Relaxed surfaces of CaCu2Si2 (I4/mmm)

Miller indices refer to the conventional cell with roughly a = 4.0 Å, c = 10.0 Å. A slab's termination, or an adsorbate's site, needn't be the most stable one. Unless it was free, the lattice is the bulk crystal's, which may come from another functional.

A (001) slab (4 Ca, 8 Cu and 8 Si atoms), relaxed in RPBE:
20
Lattice="4.1091 0 0 0 8.2181 0 0 0 25.0211" pbc="T T F"
Ca 0 0 7.766
Si 2.055 2.044 8.736
Si 2.055 6.174 8.736
Cu 0 2.115 10.003
Cu 2.055 4.109 9.975
Cu 0 6.103 10.003
Cu 2.055 0 10.099
Si 0 0 11.289
Si 0 4.109 11.325
Ca 2.055 2.065 12.511
Ca 2.055 6.153 12.511
Si 0 0 13.732
Si 0 4.109 13.696
Cu 2.055 0 14.922
Cu 0 2.115 15.018
Cu 2.055 4.109 15.046
Cu 0 6.103 15.018
Si 2.055 2.044 16.285
Si 2.055 6.174 16.285
Ca 0 0 17.256

A (001) slab with CO2H added as an adsorbate (1 C, 8 Ca, 16 Cu, 1 H, 2 O and 16 Si atoms), relaxed in RPBE with the first 22 atoms held:
44
Lattice="8.2181 0 0 0 8.2181 0 0 0 25.0211" pbc="T T F"
Ca 0 0 6.516
Ca 4.109 0 6.516
Si 2.055 2.044 7.486
Si 6.164 2.044 7.486
Si 2.055 6.174 7.486
Si 6.164 6.174 7.486
Cu 2.055 4.109 8.725
Cu 6.164 4.109 8.725
Cu 2.055 0 8.849
Cu 6.164 0 8.849
Cu 0 2.115 8.753
Cu 4.109 2.115 8.753
Cu 0 6.103 8.753
Cu 4.109 6.103 8.753
Si 0 0 10.039
Si 4.109 0 10.039
Si 0 4.109 10.075
Si 4.109 4.109 10.075
Ca 2.055 2.065 11.261
Ca 6.164 2.065 11.261
Ca 2.055 6.153 11.261
Ca 6.164 6.153 11.261
Si 4.119 0.024 12.472
Si 8.207 0.024 12.472
Si 4.127 4.11 12.453
Si 8.199 4.11 12.453
Cu 2.054 0.034 13.723
Cu 2.054 4.04 13.709
Cu 4.184 6.142 13.749
Cu 8.14 6.142 13.748
Cu 6.162 8.21 13.73
Cu 4.122 2.105 13.782
Cu 8.202 2.105 13.782
Cu 6.163 4.122 13.843
Si 2.053 6.11 14.823
Si 2.053 2.098 15.041
Si 6.162 2.039 15.075
Si 6.162 6.195 15.111
Ca 0.095 0.018 16.122
Ca 4.009 0.017 16.123
C 2.048 6.148 16.741
H 2.039 4.256 16.881
O 2.052 7.266 17.387
O 2.039 5.029 17.498

A (001) slab with CO2H added as an adsorbate (1 C, 8 Ca, 16 Cu, 1 H, 2 O and 16 Si atoms), relaxed in RPBE with the first 22 atoms held:
44
Lattice="8.2181 0 0 0 8.2181 0 0 0 25.0211" pbc="T T F"
Ca 0 0 6.516
Ca 4.109 0 6.516
Si 2.055 2.044 7.486
Si 6.164 2.044 7.486
Si 2.055 6.174 7.486
Si 6.164 6.174 7.486
Cu 2.055 4.109 8.725
Cu 6.164 4.109 8.725
Cu 2.055 0 8.849
Cu 6.164 0 8.849
Cu 0 2.115 8.753
Cu 4.109 2.115 8.753
Cu 0 6.103 8.753
Cu 4.109 6.103 8.753
Si 0 0 10.039
Si 4.109 0 10.039
Si 0 4.109 10.075
Si 4.109 4.109 10.075
Ca 2.055 2.065 11.261
Ca 6.164 2.065 11.261
Ca 2.055 6.153 11.261
Ca 6.164 6.153 11.261
Si 0.004 0 12.501
Si 4.105 0 12.501
Si 0.009 4.109 12.457
Si 4.1 4.109 12.457
Cu 2.055 0 13.735
Cu 6.164 0 13.711
Cu 6.164 4.109 13.741
Cu 0.028 2.095 13.768
Cu 4.081 2.095 13.768
Cu 2.055 4.109 13.81
Cu 0.028 6.123 13.768
Cu 4.081 6.123 13.768
Si 6.163 2.071 14.946
Si 6.163 6.147 14.946
Si 2.055 2.049 15.052
Si 2.055 6.17 15.052
Ca 4.161 0 16.234
Ca 8.167 0 16.234
O 5.024 0 18.328
O 7.291 0 18.319
C 6.159 0 18.895
H 6.165 0 20.006
